Relaxed structures from a DFT study of an adatom of Pd on free-standing monolayer 1T-PtSe2

They can include metastable forms and reference structures, such as a clean host or a free molecule. Learned potentials proposed many of the starting structures, and made any amorphous part.

A slab (PdPt25Se50, charge -1, net moment 1 μB), relaxed in r2SCAN+rVV10:
76
Lattice="18.4222 0 0 -9.2111 15.9541 0 0 0 19" pbc="T T F"
Se 1.886 1.089 7.457
Se 5.556 1.073 7.473
Se 9.212 1.062 7.488
Se 12.869 1.073 7.474
Se 16.539 1.089 7.459
Se 0.001 4.243 7.513
Se 3.707 4.275 7.473
Se 7.388 4.265 7.476
Se 11.037 4.266 7.477
Se 14.717 4.276 7.473
Se -1.839 7.444 7.499
Se 1.84 7.444 7.499
Se 5.525 7.447 7.487
Se 9.212 7.426 7.476
Se 12.899 7.448 7.488
Se -3.684 10.641 7.499
Se 0.001 10.637 7.496
Se 3.685 10.64 7.497
Se 7.364 10.608 7.472
Se 11.061 10.607 7.472
Se -5.537 13.834 7.513
Se -1.844 13.827 7.498
Se 1.846 13.827 7.498
Se 5.538 13.834 7.512
Se 9.213 13.78 7.458
Pt 0.002 0.001 8.692
Pt 3.7 0.021 8.816
Pt 7.371 0.002 8.818
Pt 11.054 0.002 8.817
Pt 14.725 0.02 8.816
Pt 1.868 3.194 8.815
Pt 5.53 3.193 8.805
Pt 9.212 3.192 8.808
Pt 12.895 3.193 8.806
Pt 16.557 3.194 8.817
Pt -3.684 6.383 8.818
Pt 0.001 6.378 8.826
Pt 3.686 6.383 8.817
Pt 7.37 6.382 8.808
Pt 11.055 6.383 8.809
Pt -5.526 9.573 8.818
Pt -1.842 9.574 8.821
Pt 1.843 9.574 8.82
Pt 5.528 9.573 8.816
Pt 9.212 9.572 8.805
Pt 7.38 12.741 8.814
Pt 11.044 12.742 8.817
Pt -3.688 12.767 8.825
Pt 0.001 12.765 8.821
Pt 3.689 12.766 8.825
Se 0.003 2.091 10.139
Se 3.692 2.132 10.146
Se 7.372 2.13 10.134
Se 11.053 2.13 10.134
Se 14.733 2.132 10.146
Se -1.845 5.318 10.149
Se 1.847 5.318 10.148
Se 5.53 5.32 10.134
Se 9.212 5.319 10.129
Se 12.894 5.319 10.134
Se -3.681 8.511 10.148
Se 0.001 8.511 10.146
Se 3.684 8.511 10.146
Se 7.37 8.508 10.133
Se 11.053 8.508 10.133
Se -5.528 11.698 10.148
Se -1.842 11.701 10.145
Se 1.843 11.701 10.145
Se 5.531 11.698 10.147
Se 9.212 11.693 10.145
Se -7.4 14.912 10.142
Se -3.682 14.896 10.148
Se 0.001 14.889 10.148
Se 3.684 14.895 10.148
Se 7.402 14.908 10.137
Pd 18.42 0 11.543

A slab (PdPt25Se50, charge -1, net moment 1 μB), relaxed in r2SCAN+rVV10:
76
Lattice="18.4222 0 0 -9.2111 15.9541 0 0 0 19" pbc="T T F"
Se 5.522 1.064 7.443
Se 9.215 1.064 7.443
Se 3.753 4.296 7.385
Se 7.369 4.254 7.428
Se 10.985 4.295 7.386
Se -1.843 7.445 7.447
Se 1.839 7.443 7.443
Se 5.525 7.447 7.427
Se 9.212 7.447 7.428
Se 12.898 7.443 7.443
Se -3.684 10.638 7.442
Se -0.001 10.638 7.442
Se 3.685 10.642 7.443
Se 7.369 10.559 7.385
Se 11.052 10.642 7.443
Se -5.528 13.829 7.447
Se -1.843 13.827 7.442
Se 1.843 13.829 7.447
Se 1.833 1.067 7.462
Se 12.904 1.067 7.462
Se 16.58 1.065 7.471
Se -0.003 4.247 7.462
Se 14.74 4.248 7.462
Se 5.532 13.835 7.462
Se 9.205 13.835 7.461
Pt 7.369 6.383 8.748
Pt 0 0.001 8.793
Pt 3.683 0.003 8.773
Pt 7.369 0.002 8.764
Pt 11.054 0.003 8.774
Pt 14.737 0.001 8.793
Pt -1.842 3.192 8.793
Pt 1.854 3.199 8.764
Pt 5.527 3.195 8.755
Pt 9.21 3.195 8.756
Pt 12.883 3.199 8.765
Pt -3.686 6.381 8.774
Pt 0.001 6.381 8.773
Pt 3.687 6.382 8.755
Pt 11.05 6.382 8.756
Pt -5.528 9.573 8.764
Pt -1.843 9.573 8.768
Pt 1.843 9.573 8.764
Pt 5.528 9.571 8.755
Pt 9.209 9.571 8.755
Pt -7.371 12.765 8.773
Pt -3.685 12.765 8.769
Pt 0 12.765 8.768
Pt 3.686 12.765 8.773
Pt 7.369 12.751 8.764
Se 3.687 2.138 10.084
Se 7.369 2.126 10.092
Se 11.051 2.138 10.085
Se -1.842 5.325 10.105
Se 1.851 5.317 10.084
Se 5.528 5.32 10.073
Se 9.209 5.32 10.074
Se 12.886 5.317 10.085
Se -3.686 8.513 10.092
Se 0.001 8.513 10.092
Se 3.682 8.511 10.091
Se 7.368 8.509 10.073
Se 11.055 8.511 10.092
Se -5.525 11.698 10.092
Se -1.842 11.701 10.093
Se 1.84 11.698 10.092
Se 5.533 11.694 10.084
Se 9.204 11.694 10.084
Se -7.364 14.889 10.105
Se -3.682 14.892 10.092
Se -0.003 14.892 10.092
Se 3.679 14.889 10.105
Se -0.06 2.094 10.166
Se 14.797 2.094 10.166
Se 7.368 14.96 10.166
Pd 16.58 1.064 11.615

A slab (PdPt25Se50, charge -1, net moment 1 μB), relaxed in HSE06:
76
Lattice="18.4601 0 0 -9.23 15.9869 0 0 0 19" pbc="T T F"
Se 1.84 1.068 7.449
Se 5.535 1.066 7.434
Se 9.233 1.066 7.434
Se 12.928 1.069 7.448
Se 16.614 1.066 7.447
Se -0.001 4.256 7.449
Se 3.763 4.304 7.379
Se 7.385 4.264 7.423
Se 11.01 4.302 7.383
Se 14.769 4.257 7.448
Se -1.846 7.46 7.434
Se 1.845 7.457 7.433
Se 5.539 7.46 7.422
Se 9.231 7.46 7.423
Se 12.924 7.458 7.434
Se 7.385 10.578 7.38
Se -3.691 10.658 7.43
Se 0 10.658 7.429
Se 3.695 10.661 7.433
Se 11.075 10.661 7.434
Se -5.539 13.856 7.434
Se -1.846 13.855 7.43
Se 1.847 13.856 7.434
Se 5.544 13.86 7.449
Se 9.225 13.86 7.449
Pt 3.691 0.002 8.74
Pt 7.384 0.001 8.732
Pt 11.077 0.002 8.739
Pt 1.857 3.204 8.734
Pt 5.54 3.2 8.727
Pt 9.229 3.2 8.728
Pt 12.912 3.203 8.735
Pt -3.693 6.393 8.74
Pt 0.002 6.393 8.739
Pt 3.696 6.395 8.727
Pt 7.385 6.395 8.722
Pt 11.073 6.395 8.728
Pt -5.538 9.592 8.732
Pt -1.846 9.592 8.734
Pt 1.847 9.592 8.732
Pt 5.54 9.589 8.727
Pt 9.229 9.589 8.728
Pt -7.386 12.79 8.74
Pt -3.692 12.79 8.734
Pt 0.001 12.79 8.733
Pt 3.695 12.789 8.739
Pt 7.384 12.778 8.734
Pt -0.001 0.001 8.751
Pt 14.769 0.001 8.75
Pt -1.846 3.196 8.751
Se 3.696 2.139 10.031
Se 7.384 2.127 10.041
Se 11.073 2.138 10.033
Se -1.846 5.331 10.044
Se 1.854 5.329 10.031
Se 5.539 5.329 10.024
Se 9.23 5.329 10.025
Se 12.915 5.328 10.033
Se -3.692 8.53 10.037
Se 0.001 8.53 10.036
Se 3.688 8.529 10.04
Se 7.384 8.526 10.025
Se 11.081 8.529 10.041
Se -5.535 11.722 10.037
Se -1.845 11.724 10.037
Se 1.844 11.722 10.036
Se 5.543 11.717 10.032
Se 9.225 11.717 10.032
Se -7.382 14.92 10.044
Se -3.689 14.92 10.037
Se -0.002 14.92 10.037
Se 3.69 14.92 10.044
Se -0.075 2.089 10.105
Se 14.839 2.091 10.103
Se 7.384 15.007 10.104
Pd 16.618 1.065 11.621

A slab (PdPt25Se50, charge -1, net moment 1 μB), relaxed in HSE06:
76
Lattice="18.4601 0 0 -9.23 15.9869 0 0 0 19" pbc="T T F"
Se 1.889 1.09 7.454
Se 5.567 1.074 7.472
Se 9.23 1.064 7.488
Se 12.894 1.074 7.472
Se 16.573 1.09 7.454
Se 0 4.253 7.51
Se 3.713 4.283 7.472
Se 7.404 4.274 7.477
Se 11.057 4.274 7.477
Se 14.747 4.284 7.472
Se 9.23 7.438 7.477
Se -1.843 7.459 7.498
Se 1.843 7.459 7.497
Se 5.537 7.461 7.487
Se 12.924 7.462 7.488
Se 7.377 10.63 7.471
Se 11.084 10.629 7.471
Se -3.691 10.662 7.498
Se 0 10.658 7.495
Se 3.692 10.661 7.497
Se 9.231 13.807 7.454
Se -5.546 13.861 7.51
Se -1.848 13.854 7.498
Se 1.849 13.854 7.498
Se 5.547 13.86 7.509
Pt 0.001 0 8.671
Pt 3.706 0.019 8.79
Pt 7.385 0.001 8.795
Pt 11.076 0.001 8.795
Pt 14.755 0.019 8.79
Pt 1.869 3.199 8.79
Pt 5.54 3.198 8.782
Pt 9.23 3.197 8.787
Pt 12.921 3.198 8.782
Pt 16.591 3.2 8.79
Pt -3.692 6.395 8.795
Pt 0 6.39 8.802
Pt 3.693 6.395 8.794
Pt 7.384 6.395 8.787
Pt 11.077 6.395 8.787
Pt -5.538 9.592 8.794
Pt -1.846 9.592 8.798
Pt 1.846 9.592 8.798
Pt 5.539 9.591 8.794
Pt 9.23 9.591 8.781
Pt -3.696 12.792 8.803
Pt 0 12.79 8.798
Pt 3.697 12.792 8.802
Pt 7.394 12.768 8.789
Pt 11.066 12.768 8.79
Se 0 2.085 10.084
Se 3.697 2.135 10.097
Se 7.385 2.133 10.089
Se 11.076 2.133 10.089
Se 14.764 2.134 10.097
Se -1.85 5.328 10.103
Se 1.85 5.328 10.103
Se 5.54 5.329 10.089
Se 9.23 5.329 10.086
Se 12.921 5.329 10.089
Se -3.69 8.528 10.103
Se 0 8.527 10.101
Se 3.69 8.528 10.102
Se 7.385 8.526 10.089
Se 11.075 8.526 10.089
Se -5.541 11.721 10.102
Se -1.845 11.723 10.102
Se 1.846 11.723 10.101
Se 5.542 11.721 10.102
Se 9.23 11.718 10.096
Se -7.423 14.944 10.085
Se -3.691 14.925 10.103
Se 0 14.919 10.103
Se 3.692 14.925 10.102
Se 7.424 14.944 10.083
Pd 0.002 -0.002 11.546

A slab (PdPt25Se50, charge -2), relaxed in r2SCAN+rVV10:
76
Lattice="18.4222 0 0 -9.2111 15.9541 0 0 0 19" pbc="T T F"
Se 16.338 1.204 7.531
Se 12.81 1.093 7.702
Se 14.671 4.316 7.702
Se 9.193 1.094 7.778
Se 0.034 4.224 7.789
Se 7.338 4.262 7.847
Se 10.994 4.29 7.781
Se -1.842 7.447 7.784
Se 1.86 7.432 7.809
Se 5.527 7.446 7.846
Se 12.862 7.447 7.778
Se 9.19 7.47 7.847
Se 0.013 10.63 7.8
Se 3.706 10.63 7.809
Se 1.842 13.828 7.783
Se 5.571 13.815 7.789
Se 1.908 0.995 7.911
Se 5.497 1.059 7.881
Se 3.701 4.242 7.853
Se -3.685 10.645 7.857
Se 7.39 10.63 7.853
Se 11.044 10.667 7.881
Se -1.849 13.825 7.857
Se 9.305 13.806 7.911
Se -5.507 13.817 7.969
Pt 18.276 0.086 8.908
Pt 14.711 0.034 9.031
Pt 12.872 3.206 9.05
Pt 16.538 3.199 9.031
Pt 11.029 0.009 9.092
Pt 9.191 3.199 9.136
Pt 0 6.361 9.106
Pt 11.038 6.397 9.136
Pt 14.718 6.4 9.092
Pt -1.824 9.56 9.135
Pt 1.855 9.567 9.127
Pt 0.021 12.756 9.134
Pt 3.703 12.776 9.106
Pt 1.848 3.158 9.163
Pt 5.517 3.183 9.2
Pt 3.681 6.374 9.162
Pt 7.36 6.388 9.174
Pt -5.516 9.561 9.166
Pt 5.533 9.581 9.161
Pt 9.214 9.587 9.2
Pt -3.65 12.745 9.228
Pt 7.402 12.777 9.164
Pt -1.826 15.952 9.166
Pt -7.316 12.749 9.309
Pt -5.487 15.917 9.309
Se 14.71 2.144 10.339
Se -0.077 2.092 10.397
Se 11.057 2.129 10.408
Se -1.859 5.302 10.403
Se 12.897 5.316 10.408
Se 0.014 8.487 10.441
Se 1.869 11.701 10.441
Se 3.691 14.915 10.403
Se 7.363 14.978 10.396
Se 3.666 2.128 10.547
Se 7.383 2.115 10.495
Se 1.82 5.311 10.462
Se 5.518 5.324 10.507
Se 9.211 5.32 10.479
Se -3.653 8.496 10.472
Se 3.68 8.513 10.476
Se 7.36 8.515 10.507
Se 11.072 8.504 10.495
Se -1.778 11.664 10.493
Se 5.523 11.724 10.462
Se 9.203 11.717 10.548
Se 0.028 14.872 10.471
Se -5.456 11.649 10.578
Se -3.604 14.857 10.578
Se -6.816 14.572 10.984
Pd -8.836 15.739 11.469

A slab (PdPt25Se50, charge -2, net moment 2 μB), relaxed in r2SCAN+rVV10:
76
Lattice="18.4222 0 0 -9.2111 15.9541 0 0 0 19" pbc="T T F"
Se 16.391 1.174 7.53
Se 12.834 1.087 7.646
Se 14.688 4.298 7.647
Se 9.187 1.083 7.701
Se 0.026 4.227 7.733
Se 10.987 4.294 7.689
Se -1.837 7.448 7.708
Se 1.851 7.436 7.735
Se 12.868 7.458 7.701
Se 0.01 10.632 7.726
Se 3.698 10.636 7.735
Se 1.844 13.823 7.709
Se 5.565 13.821 7.735
Se 1.903 1 7.85
Se 5.492 1.059 7.803
Se 3.704 4.251 7.767
Se 7.343 4.266 7.763
Se 5.525 7.447 7.756
Se 9.188 7.462 7.762
Se 7.382 10.622 7.765
Se -3.682 10.652 7.771
Se 11.041 10.669 7.802
Se -1.853 13.82 7.772
Se 9.296 13.806 7.85
Se -5.515 13.822 7.896
Pt 18.302 0.069 8.899
Pt 11.039 0.01 9.017
Pt 14.698 0.039 8.984
Pt 12.872 3.206 8.985
Pt 16.529 3.208 8.982
Pt 0 6.368 9.041
Pt 11.044 6.391 9.05
Pt 14.724 6.392 9.016
Pt 3.698 12.773 9.042
Pt 7.381 -0.001 9.082
Pt 1.855 3.17 9.104
Pt 5.508 3.184 9.119
Pt 9.199 3.196 9.05
Pt 3.678 6.374 9.083
Pt 7.355 6.391 9.089
Pt -5.518 9.564 9.08
Pt -1.828 9.563 9.057
Pt 1.852 9.569 9.053
Pt 5.532 9.583 9.083
Pt 9.209 9.593 9.117
Pt -3.655 12.748 9.149
Pt 0.017 12.758 9.058
Pt 7.394 12.762 9.104
Pt -7.326 12.747 9.234
Pt -5.49 15.927 9.235
Se -0.083 2.094 10.343
Se 11.056 2.13 10.337
Se 14.721 2.14 10.315
Se -1.858 5.31 10.343
Se 12.896 5.318 10.337
Se 3.685 14.911 10.344
Se 7.357 14.978 10.347
Se 7.388 2.12 10.407
Se 1.82 5.322 10.402
Se 5.517 5.324 10.42
Se 9.213 5.318 10.386
Se -3.665 8.493 10.381
Se 0.009 8.494 10.37
Se 3.68 8.513 10.396
Se 7.36 8.516 10.419
Se 11.07 8.498 10.406
Se -1.786 11.668 10.415
Se 1.86 11.701 10.37
Se 5.513 11.718 10.401
Se 0.025 14.884 10.382
Se 3.665 2.131 10.486
Se -5.461 11.628 10.488
Se 9.201 11.716 10.485
Se -3.588 14.871 10.49
Se -6.857 14.597 10.893
Pd -8.836 15.736 11.47

A slab (PdPt25Se50, charge -2), relaxed in r2SCAN+rVV10:
76
Lattice="18.4222 0 0 -9.2111 15.9541 0 0 0 19" pbc="T T F"
Se 5.565 1.075 7.443
Se 12.856 1.076 7.441
Se 3.714 4.286 7.44
Se 7.398 4.273 7.443
Se 11.02 4.275 7.441
Se 14.708 4.285 7.441
Se 9.21 7.412 7.443
Se 7.357 10.597 7.44
Se 11.064 10.599 7.443
Se 1.885 1.09 7.469
Se 9.208 1.059 7.461
Se 16.537 1.089 7.469
Se -0.001 4.236 7.516
Se -1.836 7.443 7.484
Se 1.835 7.443 7.483
Se 5.52 7.45 7.459
Se 12.899 7.451 7.461
Se -3.685 10.645 7.484
Se -0.001 10.638 7.479
Se 3.683 10.645 7.483
Se -5.545 13.838 7.518
Se -1.849 13.826 7.484
Se 1.848 13.825 7.484
Se 5.543 13.84 7.517
Se 9.211 13.78 7.47
Pt 0.001 0.001 8.701
Pt 3.706 0.029 8.814
Pt 7.366 0.002 8.799
Pt 11.054 0.002 8.798
Pt 14.714 0.03 8.813
Pt 1.877 3.199 8.812
Pt 5.522 3.19 8.78
Pt 9.21 3.191 8.779
Pt 12.899 3.19 8.779
Pt 16.544 3.199 8.812
Pt -3.685 6.381 8.797
Pt 0 6.377 8.816
Pt 3.683 6.382 8.797
Pt 7.367 6.384 8.778
Pt 11.054 6.384 8.779
Pt -5.529 9.576 8.799
Pt -1.843 9.574 8.805
Pt 1.842 9.574 8.804
Pt 5.527 9.575 8.797
Pt 9.21 9.579 8.779
Pt 7.38 12.732 8.813
Pt 11.04 12.732 8.815
Pt -3.691 12.768 8.817
Pt -0.001 12.765 8.805
Pt 3.69 12.768 8.816
Se 3.694 2.135 10.142
Se 7.37 2.132 10.107
Se 11.052 2.132 10.105
Se 14.728 2.134 10.143
Se -1.849 5.324 10.14
Se 1.849 5.324 10.14
Se 5.529 5.32 10.105
Se 9.211 5.32 10.096
Se 12.892 5.319 10.105
Se -3.684 8.511 10.13
Se 0 8.514 10.131
Se 3.682 8.511 10.129
Se 7.37 8.508 10.105
Se 11.051 8.507 10.107
Se -5.525 11.693 10.143
Se -1.841 11.7 10.132
Se 1.839 11.699 10.131
Se 5.526 11.693 10.14
Se 9.21 11.69 10.142
Se -3.677 14.895 10.143
Se -0.001 14.89 10.131
Se 3.676 14.896 10.141
Se -0.001 2.086 10.151
Se -7.406 14.914 10.152
Se 7.405 14.914 10.151
Pd -0.002 0.003 11.56

A slab (PdPt25Se50, charge -2), relaxed in HSE06:
76
Lattice="18.4601 0 0 -9.23 15.9869 0 0 0 19" pbc="T T F"
Se 3.827 4.341 7.315
Se 10.958 4.333 7.33
Se 7.386 10.51 7.319
Se 5.529 1.063 7.429
Se 9.242 1.064 7.432
Se 7.387 4.262 7.4
Se -1.846 7.456 7.441
Se 1.839 7.453 7.429
Se 5.539 7.461 7.399
Se 9.234 7.46 7.401
Se 12.931 7.453 7.432
Se -3.689 10.66 7.425
Se -0.001 10.66 7.425
Se 3.697 10.67 7.43
Se 11.074 10.669 7.43
Se -5.541 13.858 7.439
Se -1.845 13.853 7.425
Se 1.851 13.859 7.442
Se 1.816 1.063 7.488
Se 12.951 1.063 7.491
Se 16.613 1.067 7.531
Se -0.019 4.238 7.49
Se 14.786 4.241 7.49
Se 5.551 13.885 7.491
Se 9.218 13.884 7.488
Pt 3.69 0.004 8.749
Pt 7.385 0.002 8.725
Pt 1.864 3.208 8.734
Pt 5.54 3.202 8.71
Pt 9.231 3.202 8.715
Pt 12.906 3.207 8.741
Pt 0.002 6.391 8.75
Pt 3.698 6.394 8.71
Pt 7.386 6.395 8.696
Pt 11.074 6.394 8.715
Pt -5.538 9.592 8.726
Pt -1.845 9.592 8.733
Pt 1.849 9.592 8.724
Pt 5.543 9.59 8.711
Pt 9.228 9.59 8.712
Pt -3.692 12.791 8.732
Pt 0.001 12.79 8.733
Pt 7.385 12.77 8.736
Pt 11.073 12.791 8.75
Pt 11.079 0.003 8.754
Pt 14.773 0.004 8.827
Pt 18.456 0.003 8.824
Pt 16.613 3.193 8.826
Pt -3.692 6.392 8.753
Pt 3.697 12.791 8.752
Se 7.384 2.126 10.035
Se 11.069 2.147 10.032
Se 3.7 2.15 10.023
Se 1.866 5.327 10.024
Se 5.541 5.33 9.998
Se 9.229 5.331 10.002
Se 12.906 5.329 10.031
Se -3.694 8.536 10.037
Se 0.005 8.535 10.035
Se 3.687 8.53 10.034
Se 7.385 8.525 9.999
Se 11.083 8.531 10.036
Se -5.532 11.718 10.035
Se -1.845 11.724 10.035
Se 1.841 11.716 10.036
Se 5.55 11.709 10.027
Se 9.22 11.709 10.025
Se -3.683 14.92 10.035
Se -0.009 14.919 10.037
Se -1.844 5.351 10.076
Se -7.365 14.912 10.074
Se 3.675 14.91 10.078
Se -0.084 2.084 10.199
Se 14.842 2.091 10.194
Se 7.385 15.015 10.197
Pd 16.613 1.067 11.685

A slab (PdPt25Se50, charge +2), relaxed in HSE06:
76
Lattice="18.4601 0 0 -9.23 15.9869 0 0 0 19" pbc="T T F"
Se 1.898 1.096 7.33
Se 7.401 4.273 7.312
Se 11.097 4.271 7.332
Se 9.248 7.475 7.332
Se 9.221 1.045 7.354
Se 5.54 1.058 7.371
Se 12.907 1.052 7.358
Se 16.589 1.069 7.353
Se 14.801 4.248 7.429
Se 3.687 4.269 7.371
Se -1.838 7.445 7.443
Se 1.814 7.439 7.422
Se 5.515 7.464 7.354
Se 12.949 7.476 7.395
Se -0.026 10.643 7.427
Se 3.659 10.642 7.386
Se -3.701 10.673 7.443
Se 7.365 10.651 7.358
Se 11.08 10.694 7.429
Se -1.881 13.839 7.422
Se 1.815 13.834 7.386
Se 5.515 13.842 7.354
Se 9.22 13.832 7.353
Se -0.004 4.22 7.457
Se -5.578 13.874 7.457
Pt 0.017 0.01 8.587
Pt 5.579 3.221 8.638
Pt 9.241 3.201 8.627
Pt 7.392 6.403 8.627
Pt 7.383 0.004 8.688
Pt 3.715 0.06 8.716
Pt 1.909 3.188 8.716
Pt 12.908 3.192 8.664
Pt 16.581 3.154 8.737
Pt 3.696 6.392 8.688
Pt 11.08 6.397 8.652
Pt 14.765 6.381 8.725
Pt -1.86 9.584 8.741
Pt 1.829 9.579 8.715
Pt 5.523 9.586 8.672
Pt 9.219 9.583 8.664
Pt 12.908 9.596 8.725
Pt -0.02 12.781 8.715
Pt 3.673 12.779 8.677
Pt 7.366 12.779 8.657
Pt 11.022 12.782 8.737
Pt 1.833 15.977 8.672
Pt 5.52 15.976 8.657
Pt -0.004 6.365 8.752
Pt -3.72 12.802 8.752
Se 9.232 5.33 9.931
Se 7.413 14.938 9.94
Se 0.125 2.066 10.044
Se 11.066 2.138 9.952
Se 14.729 2.098 9.996
Se 3.776 2.18 10
Se 7.41 2.16 9.95
Se -1.86 5.286 10.049
Se 1.879 5.316 10.033
Se 5.576 5.337 9.95
Se 12.891 5.314 9.993
Se -3.722 8.509 10.025
Se -0.008 8.509 10.036
Se 3.698 8.518 9.994
Se 7.385 8.515 9.952
Se 11.048 8.507 9.993
Se -5.583 11.733 10.049
Se -1.865 11.725 10.036
Se 1.841 11.721 10.004
Se 5.532 11.721 9.972
Se 9.181 11.707 9.996
Se -0.004 14.931 9.994
Se 3.687 14.917 9.972
Se -3.687 14.956 10.033
Se -7.378 15.062 10.044
Pd 0.758 0.438 11.688

A slab (PdPt25Se50, charge +2, net moment 2 μB), relaxed in HSE06:
76
Lattice="18.4601 0 0 -9.23 15.9869 0 0 0 19" pbc="T T F"
Se 1.891 1.092 7.44
Se 16.57 1.092 7.438
Se 7.381 4.262 7.438
Se 11.079 4.262 7.438
Se 9.23 7.465 7.438
Se 9.23 13.804 7.44
Se 5.531 1.048 7.504
Se 9.23 1.04 7.485
Se 12.929 1.048 7.502
Se 0 4.244 7.541
Se 3.674 4.267 7.503
Se 14.787 4.267 7.502
Se -1.83 7.462 7.538
Se 1.83 7.462 7.538
Se 5.515 7.474 7.484
Se 12.945 7.474 7.485
Se -3.684 10.672 7.539
Se 3.684 10.672 7.539
Se 7.372 10.672 7.503
Se 11.088 10.673 7.504
Se -1.854 13.842 7.539
Se 1.853 13.842 7.539
Se -5.555 13.866 7.542
Se 5.555 13.865 7.541
Se 0 10.659 7.551
Pt 0 0 8.644
Pt 9.23 3.199 8.749
Pt 7.385 6.395 8.749
Pt 11.075 6.395 8.749
Pt 3.697 0.036 8.821
Pt 7.384 0.002 8.814
Pt 11.076 0.002 8.813
Pt 14.763 0.036 8.82
Pt 1.88 3.185 8.82
Pt 5.557 3.209 8.769
Pt 12.903 3.209 8.768
Pt 16.581 3.185 8.82
Pt -3.693 6.394 8.813
Pt 0 6.382 8.848
Pt 3.693 6.394 8.813
Pt -1.846 9.593 8.846
Pt 1.846 9.593 8.846
Pt 5.539 9.592 8.813
Pt 9.23 9.57 8.769
Pt 12.92 9.592 8.813
Pt -3.704 12.797 8.849
Pt 0 12.79 8.846
Pt 3.704 12.797 8.848
Pt 7.412 12.767 8.821
Pt 11.048 12.767 8.821
Se 9.23 5.329 10.043
Se 0 2.073 10.115
Se 3.734 2.157 10.113
Se 7.397 2.158 10.08
Se 11.064 2.158 10.079
Se 14.726 2.156 10.112
Se -1.862 5.31 10.138
Se 1.862 5.31 10.138
Se 5.567 5.328 10.079
Se 12.894 5.327 10.079
Se -3.71 8.516 10.123
Se 0 8.516 10.148
Se 3.71 8.516 10.123
Se 7.4 8.503 10.079
Se 11.06 8.503 10.08
Se -5.563 11.72 10.139
Se -1.855 11.73 10.148
Se 1.855 11.729 10.148
Se 5.563 11.72 10.138
Se 9.23 11.675 10.114
Se -3.701 14.946 10.139
Se 0 14.943 10.123
Se 3.701 14.945 10.138
Se -7.436 14.951 10.116
Se 7.435 14.951 10.115
Pd -0.002 0.001 11.562

A slab (PdPt25Se50, charge +1, net moment 1 μB), relaxed in HSE06:
76
Lattice="18.4601 0 0 -9.23 15.9869 0 0 0 19" pbc="T T F"
Se 1.879 1.084 7.351
Se 5.534 1.056 7.391
Se 9.222 1.052 7.382
Se 12.912 1.055 7.386
Se 16.582 1.076 7.367
Se -0.011 4.244 7.43
Se 3.681 4.264 7.391
Se 7.383 4.263 7.361
Se 11.08 4.263 7.369
Se 14.787 4.251 7.421
Se -1.846 7.453 7.423
Se 1.826 7.451 7.415
Se 5.522 7.461 7.382
Se 9.232 7.465 7.369
Se 12.928 7.465 7.397
Se -0.015 10.649 7.42
Se 3.673 10.65 7.401
Se -3.699 10.662 7.423
Se 7.37 10.655 7.386
Se 11.074 10.681 7.422
Se -1.864 13.843 7.416
Se 1.83 13.843 7.401
Se 5.525 13.848 7.388
Se 9.223 13.822 7.367
Se -5.559 13.854 7.43
Pt 18.458 -0.001 8.603
Pt 3.703 0.026 8.706
Pt 7.381 -0.002 8.698
Pt 1.874 3.193 8.707
Pt 5.551 3.205 8.675
Pt 9.228 3.196 8.669
Pt 12.909 3.194 8.686
Pt 16.585 3.179 8.731
Pt -0.007 6.381 8.729
Pt 3.689 6.392 8.698
Pt 7.382 6.394 8.669
Pt 11.071 6.392 8.68
Pt 14.761 6.387 8.713
Pt -1.856 9.586 8.725
Pt 1.835 9.585 8.714
Pt 5.527 9.586 8.693
Pt 9.22 9.583 8.687
Pt 12.912 9.59 8.714
Pt -3.706 12.789 8.73
Pt -0.012 12.783 8.715
Pt 3.68 12.783 8.699
Pt 7.373 12.777 8.688
Pt 11.046 12.774 8.731
Pt 1.836 15.98 8.693
Pt 5.522 15.984 8.688
Se 0.049 2.087 10.005
Se 3.72 2.147 10.001
Se 7.389 2.142 9.982
Se 11.065 2.135 9.981
Se 14.736 2.115 10.009
Se -1.861 5.313 10.032
Se 1.856 5.32 10.02
Se 5.55 5.328 9.982
Se 9.225 5.326 9.972
Se 12.9 5.321 9.999
Se -3.712 8.515 10.014
Se -0.008 8.517 10.025
Se 3.692 8.518 10.004
Se 7.382 8.515 9.981
Se 11.058 8.512 10
Se -5.559 11.719 10.033
Se -1.857 11.721 10.025
Se 1.841 11.72 10.012
Se 5.532 11.719 9.998
Se 9.2 11.704 10.01
Se -3.694 14.934 10.02
Se -0.007 14.925 10.004
Se 3.685 14.918 9.997
Se 7.405 14.933 9.968
Se -7.397 14.985 10.005
Pd 0.509 0.291 11.649
